Relaxed structures from a DFT study of W at the coincidence interface of Mo(110) with O-terminated α-quartz SiO2(0001)

They can include metastable forms and reference structures, such as a clean host or a free molecule. Learned potentials proposed many of the starting structures, and made any amorphous part.

A periodic cell (Mo100O72Si30W), relaxed in r2SCAN with the first 35 atoms held:
203
Lattice="-5.4572 7.7176 0 -11.8239 -5.1451 0 0.0711 -0.8247 23.7967" pbc="T T T"
Mo -11.497 -1.322 0.016
Mo -6.066 6.372 0.036
Mo -10.755 -3.882 0.142
Mo -14.227 -1.244 0.085
Mo -3.311 -1.147 0.101
Mo -9.755 1.146 0.109
Mo -10.728 4.047 0.104
Mo -8.928 -1.288 0.152
Mo -15.163 1.236 0.177
Mo -4.249 1.394 0.173
Mo -5.194 3.97 0.153
Si -12.531 -2.792 21.05
Si -7.523 -2.19 21.165
Si -2.848 -1.933 21.163
Si -14.877 1.474 21.179
Si -10.098 1.715 21.177
Si -5.642 1.717 21.191
O -11.284 -2.181 21.86
O -13.486 1.748 22.001
O -7.02 1.66 22.048
O -8.462 -3.113 22.134
O -4.182 -2.129 22.053
O -1.855 1.932 22.136
O -6.837 -1.115 22.19
O -10.925 0.724 22.181
O -9.459 2.805 22.216
O -1.784 -1.354 22.317
O -4.506 1.902 22.337
O -16.039 1.476 22.351
Mo -13.236 3.101 23.634
Mo -7.103 0.399 23.694
Mo -1.542 0.508 23.728
Mo -12.432 0.595 23.664
Mo -7.851 2.904 23.659
Mo -5.852 -2.061 23.792
Mo -11.586 2.619 2.143
Mo -11.581 -5.105 2.209
Mo -9.724 -2.566 2.227
Mo -13.322 0.014 2.231
Mo -10.666 0.044 2.244
Mo -7.889 -0.005 2.249
Mo -5.203 0.037 2.209
Mo -14.248 2.586 2.201
Mo -8.795 2.592 2.156
Mo -6.12 2.616 2.205
Mo -3.339 2.594 2.226
Mo -9.714 5.157 2.215
Mo -7.018 5.182 2.21
Mo -12.468 -2.543 2.256
Mo -7.02 -2.512 2.251
Mo -2.427 0.029 2.283
Mo -4.252 5.175 2.264
Mo -9.742 1.319 4.439
Mo -10.622 3.877 4.437
Mo -7.915 3.881 4.446
Mo -10.629 -3.838 4.474
Mo -14.269 -1.254 4.482
Mo -11.543 -1.279 4.482
Mo -6.08 -1.274 4.451
Mo -3.367 -1.256 4.463
Mo -8.834 -1.244 4.465
Mo -15.182 1.317 4.461
Mo -12.447 1.316 4.463
Mo -7.007 1.312 4.451
Mo -4.272 1.311 4.473
Mo -1.543 1.314 4.466
Mo -13.354 3.882 4.454
Mo -5.183 3.875 4.465
Mo -6.084 6.445 4.475
Mo -11.545 -5.101 6.686
Mo -9.724 -2.553 6.699
Mo -7.002 -2.552 6.671
Mo -12.452 -2.544 6.698
Mo -13.361 0.009 6.686
Mo -10.644 0.026 6.7
Mo -7.91 0.016 6.669
Mo -5.18 0.032 6.678
Mo -2.436 0.027 6.696
Mo -14.277 2.596 6.688
Mo -11.552 2.595 6.688
Mo -8.819 2.603 6.68
Mo -6.093 2.604 6.681
Mo -3.357 2.598 6.697
Mo -9.727 5.162 6.685
Mo -6.997 5.175 6.684
Mo -4.261 5.167 6.695
Mo -10.62 -3.812 8.927
Mo -14.284 -1.277 8.941
Mo -6.078 -1.289 8.901
Mo -3.37 -1.262 8.912
Mo -8.86 -1.237 8.915
Mo -15.182 1.313 8.902
Mo -12.456 1.308 8.883
Mo -9.717 1.308 8.922
Mo -7.015 1.331 8.894
Mo -4.222 1.28 8.9
Mo -10.629 3.871 8.94
W -7.928 3.897 8.945
Mo -5.174 3.901 8.935
Mo -6.085 6.461 8.879
Mo -11.565 -1.264 9.019
Mo -1.52 1.324 9.002
Mo -13.372 3.872 8.95
Mo -5.209 0.029 10.948
Mo -11.487 -5.117 11.028
Mo -7.879 -0.001 10.965
Mo -5.972 2.44 11.044
Mo -11.534 2.462 10.951
Mo -7.007 5.328 10.953
Mo -7.117 -2.4 11.099
Mo -13.417 0.075 11.052
Mo -14.241 2.584 11.141
Mo -4.293 5.195 11.129
Mo -9.569 -2.481 11.232
Mo -10.81 -0.019 11.211
Mo -2.264 0.071 11.166
Mo -3.536 2.539 11.212
Mo -8.8 2.761 11.251
Mo -9.771 4.973 11.259
O -10.196 -4.116 12.515
O -14.7 -0.961 12.503
O -4.114 -0.842 12.497
O -8.93 0.815 12.568
O -12.722 2.725 12.697
O -7.19 2.863 12.707
O -5.799 5.076 12.683
O -5.887 -2.803 12.791
O -0.632 0.118 12.841
O -2.963 1.369 12.825
O -10.166 -1.37 12.879
O -12.436 -0.002 12.865
Si -13.575 -0.764 13.727
Si -9.304 -0.276 13.736
Si -3.681 0.194 13.692
Si -11.941 3.712 13.725
Si -6.461 3.97 13.659
Si -11.166 -4.708 13.763
O -13.039 -2.156 14.294
O -15.746 1.772 14.297
O -8.005 -0.907 14.468
O -10.75 2.953 14.525
O -5.291 3.24 14.495
O -4.93 0.667 14.595
O -2.637 -0.531 14.677
O -7.51 4.616 14.689
O -7.549 -3.457 14.814
O -10.202 0.406 14.883
O -14.19 -0.063 15.038
O -11.495 -3.925 15.136
Si -5.39 1.95 15.458
Si -7.799 -2.063 15.591
Si -15.215 1.032 15.624
Si -10.526 1.793 15.634
Si -8.06 5.844 15.564
Si -12.504 -2.778 15.674
O -4.076 -2.293 16.042
O -6.89 1.716 15.978
O -4.656 5.525 16.391
O -9.117 -2.186 16.486
O -11.859 1.574 16.488
O -11.681 -1.75 16.611
O -6.559 -1.743 16.554
O -1.898 1.826 16.587
O -9.335 2.179 16.649
O -14.42 1.955 16.691
O -4.472 2.242 16.732
O -7.15 6.166 16.849
Si -5.121 -1.98 17.222
Si -7.867 1.899 17.246
Si -10.336 -1.907 17.495
Si -13.044 1.826 17.537
Si -5.69 6.06 17.515
Si -3.101 2.328 17.55
O -4.707 -0.613 17.964
O -11.557 -5.382 18.051
O -14.734 -1.307 18.079
O -7.789 0.553 18.144
O -7.452 3.157 18.17
O -10.55 4.507 18.271
O -10.108 -0.557 18.357
O -12.79 3.2 18.355
O -10.424 -3.125 18.53
O -13.085 0.609 18.595
O -3.242 1.38 18.842
O -5.782 5.08 18.781
Si -10.954 -4.463 19.222
Si -8.781 -0.167 19.205
Si -13.914 -0.591 19.276
Si -4.084 0.079 19.272
Si -11.527 3.671 19.255
Si -6.686 3.898 19.38
O -8.202 -1.513 19.867
O -10.859 2.366 19.913
O -12.974 -1.694 19.953
O -3.006 -0.872 19.982
O -15.191 2.573 20.039
O -5.657 2.94 20.151
O -12.139 -4.15 20.265
O -5.289 0.411 20.301
O -14.862 0.032 20.433
O -8.986 0.827 20.437
O -6.404 -3.13 20.517
O -7.75 4.436 20.472

A periodic cell (Mo100O72Si30W), relaxed in r2SCAN with the first 35 atoms held:
203
Lattice="-5.4572 7.7176 0 -11.8239 -5.1451 0 0.0711 -0.8247 23.7967" pbc="T T T"
Mo -11.497 -1.322 0.016
Mo -6.066 6.372 0.036
Mo -10.755 -3.882 0.142
Mo -14.227 -1.244 0.085
Mo -3.311 -1.147 0.101
Mo -9.755 1.146 0.109
Mo -10.728 4.047 0.104
Mo -8.928 -1.288 0.152
Mo -15.163 1.236 0.177
Mo -4.249 1.394 0.173
Mo -5.194 3.97 0.153
Si -12.531 -2.792 21.05
Si -7.523 -2.19 21.165
Si -2.848 -1.933 21.163
Si -14.877 1.474 21.179
Si -10.098 1.715 21.177
Si -5.642 1.717 21.191
O -11.284 -2.181 21.86
O -13.486 1.748 22.001
O -7.02 1.66 22.048
O -8.462 -3.113 22.134
O -4.182 -2.129 22.053
O -1.855 1.932 22.136
O -6.837 -1.115 22.19
O -10.925 0.724 22.181
O -9.459 2.805 22.216
O -1.784 -1.354 22.317
O -4.506 1.902 22.337
O -16.039 1.476 22.351
Mo -13.236 3.101 23.634
Mo -7.103 0.399 23.694
Mo -1.542 0.508 23.728
Mo -12.432 0.595 23.664
Mo -7.851 2.904 23.659
Mo -5.852 -2.061 23.792
Mo -11.585 2.619 2.143
Mo -11.58 -5.105 2.209
Mo -9.723 -2.566 2.227
Mo -13.321 0.014 2.23
Mo -10.665 0.044 2.244
Mo -7.889 -0.005 2.249
Mo -5.203 0.037 2.209
Mo -14.248 2.586 2.201
Mo -8.794 2.592 2.157
Mo -6.119 2.617 2.205
Mo -3.338 2.594 2.226
Mo -9.714 5.157 2.215
Mo -7.017 5.182 2.21
Mo -12.467 -2.542 2.256
Mo -7.019 -2.512 2.251
Mo -2.426 0.029 2.283
Mo -4.252 5.175 2.264
Mo -9.741 1.32 4.44
Mo -10.621 3.877 4.435
Mo -7.913 3.881 4.448
Mo -10.628 -3.838 4.474
Mo -14.267 -1.254 4.481
Mo -11.541 -1.278 4.481
Mo -6.079 -1.274 4.45
Mo -3.365 -1.255 4.461
Mo -8.833 -1.245 4.466
Mo -15.181 1.317 4.46
Mo -12.446 1.316 4.461
Mo -7.006 1.312 4.451
Mo -4.27 1.311 4.472
Mo -1.541 1.315 4.466
Mo -13.353 3.882 4.454
Mo -5.182 3.875 4.465
Mo -6.084 6.445 4.476
Mo -11.543 -5.1 6.686
Mo -9.723 -2.552 6.7
Mo -6.999 -2.552 6.673
Mo -12.449 -2.543 6.698
Mo -13.36 0.01 6.686
Mo -10.642 0.025 6.699
Mo -7.908 0.017 6.669
Mo -5.177 0.033 6.678
Mo -2.435 0.026 6.697
Mo -14.276 2.596 6.687
Mo -11.549 2.595 6.688
Mo -8.818 2.604 6.681
Mo -6.089 2.604 6.679
Mo -3.355 2.598 6.696
Mo -9.726 5.162 6.684
Mo -6.994 5.175 6.684
Mo -4.26 5.167 6.695
Mo -10.619 -3.811 8.927
Mo -14.283 -1.277 8.94
Mo -6.076 -1.286 8.901
Mo -3.368 -1.263 8.912
Mo -8.859 -1.237 8.914
Mo -15.179 1.314 8.902
Mo -12.453 1.308 8.886
Mo -9.715 1.308 8.921
Mo -7.013 1.334 8.893
Mo -4.22 1.281 8.9
W -10.622 3.87 8.942
Mo -7.92 3.896 8.943
Mo -5.17 3.901 8.935
Mo -6.082 6.461 8.876
Mo -11.565 -1.264 9.018
Mo -1.519 1.324 9.002
Mo -13.368 3.872 8.95
Mo -5.208 0.032 10.948
Mo -7.01 5.323 10.943
Mo -11.488 -5.119 11.027
Mo -7.878 0.001 10.964
Mo -5.971 2.44 11.045
Mo -11.537 2.455 10.961
Mo -7.118 -2.399 11.098
Mo -13.419 0.071 11.052
Mo -14.239 2.586 11.144
Mo -4.291 5.197 11.126
Mo -9.566 -2.482 11.233
Mo -10.809 -0.018 11.209
Mo -2.263 0.072 11.166
Mo -3.532 2.539 11.21
Mo -8.8 2.768 11.252
Mo -9.772 4.978 11.258
O -10.198 -4.117 12.515
O -14.703 -0.96 12.504
O -4.117 -0.84 12.499
O -8.933 0.817 12.566
O -12.729 2.72 12.706
O -7.195 2.857 12.708
O -5.806 5.071 12.673
O -5.894 -2.806 12.791
O -0.634 0.115 12.84
O -2.964 1.37 12.825
O -10.165 -1.37 12.879
O -12.437 -0.007 12.865
Si -13.578 -0.765 13.728
Si -9.305 -0.274 13.735
Si -3.682 0.197 13.693
Si -11.948 3.712 13.728
Si -6.466 3.969 13.655
Si -11.168 -4.709 13.762
O -13.045 -2.157 14.296
O -15.749 1.771 14.297
O -8.006 -0.903 14.469
O -10.755 2.956 14.528
O -5.295 3.243 14.493
O -4.931 0.67 14.595
O -2.639 -0.528 14.678
O -7.512 4.619 14.686
O -7.555 -3.454 14.816
O -10.204 0.409 14.88
O -14.19 -0.062 15.038
O -11.497 -3.925 15.135
Si -5.391 1.953 15.457
Si -7.801 -2.059 15.591
Si -15.216 1.033 15.625
Si -10.529 1.794 15.635
Si -8.061 5.845 15.564
Si -12.505 -2.778 15.675
O -4.077 -2.292 16.041
O -6.89 1.718 15.979
O -4.656 5.525 16.391
O -9.118 -2.179 16.488
O -11.86 1.573 16.489
O -11.682 -1.75 16.611
O -6.559 -1.741 16.554
O -1.897 1.824 16.591
O -9.337 2.179 16.649
O -14.421 1.956 16.691
O -4.471 2.245 16.729
O -7.151 6.165 16.848
Si -5.122 -1.98 17.222
Si -7.869 1.899 17.247
Si -10.338 -1.906 17.496
Si -13.045 1.826 17.538
Si -5.691 6.06 17.515
Si -3.102 2.329 17.551
O -4.708 -0.613 17.965
O -11.558 -5.383 18.051
O -14.734 -1.307 18.079
O -7.791 0.552 18.143
O -7.455 3.156 18.171
O -10.551 4.507 18.27
O -10.112 -0.556 18.36
O -12.791 3.201 18.355
O -10.425 -3.126 18.529
O -13.086 0.61 18.596
O -3.245 1.381 18.842
O -5.783 5.079 18.781
Si -10.954 -4.463 19.222
Si -8.782 -0.167 19.205
Si -13.915 -0.591 19.276
Si -4.085 0.079 19.273
Si -11.527 3.671 19.254
Si -6.687 3.897 19.381
O -8.203 -1.513 19.868
O -10.859 2.366 19.913
O -12.974 -1.694 19.953
O -3.007 -0.872 19.982
O -15.191 2.573 20.039
O -5.657 2.94 20.151
O -12.139 -4.15 20.265
O -5.29 0.411 20.302
O -14.863 0.032 20.434
O -8.986 0.828 20.437
O -6.403 -3.129 20.517
O -7.751 4.436 20.473

A periodic cell (Mo100O72Si30W), relaxed in r2SCAN with the first 35 atoms held:
203
Lattice="-5.4572 7.7176 0 -11.8239 -5.1451 0 0.0711 -0.8247 23.7967" pbc="T T T"
Mo -11.497 -1.322 0.016
Mo -6.066 6.372 0.036
Mo -10.755 -3.882 0.142
Mo -14.227 -1.244 0.085
Mo -3.311 -1.147 0.101
Mo -9.755 1.146 0.109
Mo -10.728 4.047 0.104
Mo -8.928 -1.288 0.152
Mo -15.163 1.236 0.177
Mo -4.249 1.394 0.173
Mo -5.194 3.97 0.153
Si -12.531 -2.792 21.05
Si -7.523 -2.19 21.165
Si -2.848 -1.933 21.163
Si -14.877 1.474 21.179
Si -10.098 1.715 21.177
Si -5.642 1.717 21.191
O -11.284 -2.181 21.86
O -13.486 1.748 22.001
O -7.02 1.66 22.048
O -8.462 -3.113 22.134
O -4.182 -2.129 22.053
O -1.855 1.932 22.136
O -6.837 -1.115 22.19
O -10.925 0.724 22.181
O -9.459 2.805 22.216
O -1.784 -1.354 22.317
O -4.506 1.902 22.337
O -16.039 1.476 22.351
Mo -13.236 3.101 23.634
Mo -7.103 0.399 23.694
Mo -1.542 0.508 23.728
Mo -12.432 0.595 23.664
Mo -7.851 2.904 23.659
Mo -5.852 -2.061 23.792
Mo -11.585 2.619 2.144
Mo -11.581 -5.105 2.209
Mo -9.724 -2.566 2.227
Mo -13.321 0.014 2.231
Mo -10.666 0.045 2.245
Mo -7.89 -0.005 2.249
Mo -5.203 0.037 2.209
Mo -14.248 2.586 2.201
Mo -8.794 2.592 2.157
Mo -6.12 2.617 2.205
Mo -3.338 2.594 2.226
Mo -9.714 5.157 2.216
Mo -7.018 5.182 2.211
Mo -12.468 -2.542 2.257
Mo -7.019 -2.511 2.252
Mo -2.427 0.029 2.283
Mo -4.252 5.175 2.264
Mo -9.741 1.32 4.44
Mo -7.006 1.313 4.449
Mo -10.622 3.878 4.438
Mo -7.914 3.881 4.448
Mo -10.629 -3.838 4.474
Mo -14.268 -1.253 4.481
Mo -11.542 -1.278 4.482
Mo -6.08 -1.273 4.451
Mo -3.367 -1.255 4.463
Mo -8.835 -1.245 4.464
Mo -15.182 1.318 4.461
Mo -12.446 1.317 4.463
Mo -4.271 1.312 4.473
Mo -1.542 1.315 4.466
Mo -13.354 3.883 4.454
Mo -5.182 3.876 4.464
Mo -6.085 6.445 4.477
Mo -11.545 -5.1 6.686
Mo -9.724 -2.551 6.699
Mo -7.001 -2.552 6.671
Mo -12.451 -2.543 6.698
Mo -13.361 0.01 6.686
Mo -10.644 0.026 6.7
Mo -7.909 0.017 6.669
Mo -5.179 0.032 6.678
Mo -2.436 0.027 6.698
Mo -14.276 2.598 6.688
Mo -11.551 2.597 6.689
Mo -8.818 2.604 6.683
Mo -6.09 2.606 6.678
Mo -3.354 2.598 6.696
Mo -9.727 5.163 6.685
Mo -6.996 5.176 6.685
Mo -4.262 5.168 6.696
Mo -10.619 -3.81 8.927
Mo -14.285 -1.276 8.94
Mo -6.078 -1.286 8.902
Mo -3.368 -1.261 8.914
Mo -8.859 -1.234 8.916
Mo -15.181 1.314 8.901
Mo -12.457 1.31 8.883
Mo -9.719 1.31 8.922
W -7.007 1.33 8.89
Mo -4.223 1.282 8.901
Mo -10.626 3.873 8.943
Mo -7.927 3.898 8.945
Mo -5.173 3.9 8.936
Mo -6.083 6.461 8.877
Mo -11.566 -1.264 9.018
Mo -1.518 1.325 9.002
Mo -13.37 3.874 8.95
Mo -7.008 5.323 10.943
Mo -11.489 -5.12 11.027
Mo -7.881 0.001 10.972
Mo -5.21 0.03 10.951
Mo -11.536 2.465 10.951
Mo -7.118 -2.398 11.101
Mo -13.417 0.075 11.051
Mo -5.97 2.443 11.053
Mo -14.241 2.588 11.142
Mo -4.292 5.198 11.127
Mo -9.572 -2.482 11.23
Mo -10.809 -0.016 11.21
Mo -2.265 0.072 11.166
Mo -3.53 2.54 11.209
Mo -8.799 2.773 11.256
Mo -9.774 4.97 11.267
O -10.199 -4.116 12.516
O -14.701 -0.959 12.503
O -4.117 -0.839 12.499
O -8.94 0.819 12.571
O -12.724 2.724 12.698
O -7.195 2.858 12.715
O -5.804 5.07 12.675
O -5.893 -2.801 12.796
O -0.634 0.113 12.841
O -2.962 1.37 12.825
O -10.168 -1.37 12.878
O -12.438 0 12.866
Si -13.577 -0.763 13.727
Si -9.309 -0.276 13.737
Si -3.681 0.198 13.694
Si -11.945 3.712 13.727
Si -6.465 3.971 13.66
Si -11.168 -4.709 13.762
O -13.039 -2.154 14.293
O -15.747 1.772 14.298
O -8.009 -0.907 14.467
O -10.755 2.953 14.528
O -5.293 3.245 14.497
O -4.929 0.672 14.596
O -2.639 -0.527 14.679
O -7.512 4.621 14.688
O -7.555 -3.457 14.816
O -10.206 0.404 14.886
O -14.191 -0.062 15.038
O -11.499 -3.926 15.135
Si -5.392 1.954 15.459
Si -7.802 -2.062 15.59
Si -15.217 1.033 15.625
Si -10.529 1.792 15.636
Si -8.062 5.847 15.565
Si -12.506 -2.777 15.674
O -4.079 -2.291 16.041
O -6.892 1.717 15.977
O -4.658 5.526 16.391
O -9.12 -2.182 16.486
O -11.86 1.573 16.492
O -11.684 -1.752 16.614
O -6.562 -1.741 16.553
O -1.902 1.827 16.585
O -9.337 2.18 16.649
O -14.422 1.955 16.692
O -4.476 2.246 16.734
O -7.153 6.166 16.851
Si -5.124 -1.979 17.221
Si -7.869 1.9 17.246
Si -10.338 -1.907 17.496
Si -13.046 1.826 17.539
Si -5.692 6.061 17.515
Si -3.104 2.33 17.551
O -4.709 -0.612 17.964
O -11.56 -5.38 18.05
O -14.735 -1.306 18.08
O -7.79 0.553 18.143
O -7.454 3.157 18.17
O -10.552 4.508 18.27
O -10.11 -0.557 18.359
O -12.792 3.201 18.357
O -10.422 -3.126 18.53
O -13.086 0.61 18.597
O -3.242 1.38 18.842
O -5.783 5.08 18.782
Si -10.954 -4.463 19.222
Si -8.782 -0.167 19.205
Si -13.915 -0.591 19.277
Si -4.084 0.079 19.272
Si -11.527 3.671 19.255
Si -6.687 3.897 19.38
O -8.202 -1.513 19.867
O -10.858 2.366 19.912
O -12.974 -1.695 19.952
O -3.007 -0.872 19.982
O -15.191 2.571 20.037
O -5.657 2.94 20.151
O -12.138 -4.15 20.266
O -5.29 0.411 20.302
O -14.862 0.031 20.436
O -8.986 0.827 20.438
O -6.403 -3.13 20.518
O -7.751 4.436 20.473

A periodic cell (Mo100O72Si30W), relaxed in r2SCAN with the first 35 atoms held:
203
Lattice="-5.4572 7.7176 0 -11.8239 -5.1451 0 0.0711 -0.8247 23.7967" pbc="T T T"
Mo -11.497 -1.322 0.016
Mo -6.066 6.372 0.036
Mo -10.755 -3.882 0.142
Mo -14.227 -1.244 0.085
Mo -3.311 -1.147 0.101
Mo -9.755 1.146 0.109
Mo -10.728 4.047 0.104
Mo -8.928 -1.288 0.152
Mo -15.163 1.236 0.177
Mo -4.249 1.394 0.173
Mo -5.194 3.97 0.153
Si -12.531 -2.792 21.05
Si -7.523 -2.19 21.165
Si -2.848 -1.933 21.163
Si -14.877 1.474 21.179
Si -10.098 1.715 21.177
Si -5.642 1.717 21.191
O -11.284 -2.181 21.86
O -13.486 1.748 22.001
O -7.02 1.66 22.048
O -8.462 -3.113 22.134
O -4.182 -2.129 22.053
O -1.855 1.932 22.136
O -6.837 -1.115 22.19
O -10.925 0.724 22.181
O -9.459 2.805 22.216
O -1.784 -1.354 22.317
O -4.506 1.902 22.337
O -16.039 1.476 22.351
Mo -13.236 3.101 23.634
Mo -7.103 0.399 23.694
Mo -1.542 0.508 23.728
Mo -12.432 0.595 23.664
Mo -7.851 2.904 23.659
Mo -5.852 -2.061 23.792
Mo -11.585 2.619 2.143
Mo -11.58 -5.106 2.209
Mo -9.723 -2.567 2.227
Mo -13.321 0.014 2.231
Mo -10.665 0.044 2.245
Mo -7.889 -0.006 2.249
Mo -5.202 0.037 2.209
Mo -14.247 2.585 2.201
Mo -8.794 2.592 2.157
Mo -6.119 2.616 2.205
Mo -3.338 2.594 2.226
Mo -9.713 5.157 2.215
Mo -7.017 5.182 2.211
Mo -12.468 -2.543 2.257
Mo -7.019 -2.512 2.251
Mo -2.426 0.028 2.283
Mo -4.251 5.174 2.264
Mo -6.079 -1.275 4.449
Mo -9.74 1.319 4.441
Mo -10.621 3.876 4.438
Mo -7.914 3.88 4.449
Mo -10.628 -3.84 4.474
Mo -14.267 -1.255 4.482
Mo -11.541 -1.279 4.482
Mo -3.366 -1.257 4.463
Mo -8.833 -1.246 4.466
Mo -15.181 1.316 4.461
Mo -12.445 1.315 4.463
Mo -7.005 1.311 4.451
Mo -4.27 1.311 4.472
Mo -1.541 1.313 4.466
Mo -13.353 3.88 4.453
Mo -5.182 3.873 4.465
Mo -6.084 6.443 4.477
Mo -11.543 -5.102 6.686
Mo -9.725 -2.554 6.699
Mo -7.001 -2.554 6.671
Mo -12.449 -2.545 6.699
Mo -13.359 0.008 6.686
Mo -10.642 0.024 6.702
Mo -7.908 0.016 6.67
Mo -5.178 0.031 6.677
Mo -2.434 0.025 6.697
Mo -14.275 2.595 6.688
Mo -11.549 2.593 6.689
Mo -8.817 2.602 6.681
Mo -6.09 2.603 6.68
Mo -3.355 2.596 6.697
Mo -9.727 5.161 6.687
Mo -6.994 5.173 6.685
Mo -4.26 5.165 6.696
Mo -10.617 -3.813 8.927
Mo -14.283 -1.28 8.941
W -6.084 -1.287 8.898
Mo -3.365 -1.265 8.914
Mo -8.858 -1.24 8.915
Mo -15.179 1.312 8.902
Mo -12.454 1.307 8.884
Mo -9.716 1.306 8.924
Mo -7.012 1.33 8.896
Mo -4.221 1.277 8.902
Mo -10.621 3.867 8.942
Mo -7.923 3.893 8.947
Mo -5.171 3.898 8.936
Mo -6.08 6.459 8.877
Mo -11.566 -1.266 9.02
Mo -1.518 1.322 9.002
Mo -13.368 3.872 8.951
Mo -7.007 5.319 10.944
Mo -11.487 -5.12 11.027
Mo -7.877 0 10.966
Mo -5.205 0.03 10.956
Mo -5.97 2.438 11.047
Mo -11.536 2.462 10.951
Mo -7.116 -2.404 11.103
Mo -13.415 0.075 11.052
Mo -14.24 2.583 11.141
Mo -4.291 5.193 11.127
Mo -9.57 -2.482 11.231
Mo -10.806 -0.018 11.21
Mo -2.264 0.069 11.167
Mo -3.529 2.539 11.209
Mo -8.795 2.771 11.262
Mo -9.771 4.967 11.262
O -10.197 -4.118 12.514
O -14.699 -0.961 12.503
O -4.106 -0.845 12.501
O -8.932 0.813 12.567
O -12.723 2.727 12.698
O -7.189 2.853 12.715
O -5.804 5.07 12.675
O -5.887 -2.803 12.797
O -0.633 0.113 12.84
O -2.962 1.368 12.825
O -10.167 -1.371 12.879
O -12.436 0.001 12.867
Si -13.575 -0.763 13.727
Si -9.304 -0.279 13.736
Si -3.678 0.195 13.695
Si -11.941 3.711 13.727
Si -6.462 3.969 13.659
Si -11.167 -4.71 13.761
O -13.039 -2.155 14.293
O -15.747 1.771 14.297
O -8.004 -0.911 14.466
O -10.749 2.949 14.524
O -5.29 3.244 14.497
O -4.93 0.669 14.592
O -2.636 -0.526 14.683
O -7.509 4.62 14.688
O -7.548 -3.46 14.819
O -10.199 0.404 14.884
O -14.191 -0.064 15.039
O -11.497 -3.926 15.134
Si -5.39 1.951 15.457
Si -7.798 -2.064 15.591
Si -15.216 1.032 15.625
Si -10.526 1.791 15.635
Si -8.06 5.845 15.566
Si -12.504 -2.777 15.673
O -4.077 -2.293 16.041
O -6.89 1.717 15.977
O -4.657 5.526 16.392
O -9.117 -2.185 16.486
O -11.859 1.572 16.488
O -11.68 -1.751 16.611
O -6.559 -1.741 16.555
O -1.898 1.827 16.587
O -14.42 1.955 16.691
O -9.335 2.179 16.651
O -4.473 2.24 16.732
O -7.152 6.164 16.853
Si -5.121 -1.98 17.222
Si -7.867 1.9 17.246
Si -10.336 -1.907 17.495
Si -13.044 1.825 17.537
Si -5.691 6.061 17.516
Si -3.101 2.328 17.55
O -4.706 -0.613 17.964
O -11.558 -5.38 18.05
O -14.735 -1.307 18.079
O -7.787 0.554 18.145
O -7.451 3.159 18.168
O -10.55 4.508 18.271
O -10.107 -0.556 18.356
O -12.79 3.2 18.354
O -10.424 -3.125 18.531
O -13.086 0.609 18.595
O -3.241 1.38 18.842
O -5.78 5.082 18.784
Si -10.954 -4.463 19.222
Si -8.78 -0.167 19.205
Si -13.915 -0.591 19.276
Si -4.083 0.079 19.273
Si -11.527 3.671 19.254
Si -6.686 3.898 19.381
O -8.202 -1.513 19.867
O -10.859 2.366 19.912
O -12.974 -1.695 19.953
O -3.006 -0.872 19.983
O -15.191 2.573 20.039
O -5.657 2.94 20.151
O -12.139 -4.15 20.266
O -5.289 0.411 20.301
O -14.863 0.032 20.434
O -8.986 0.827 20.437
O -6.404 -3.13 20.517
O -7.751 4.436 20.472
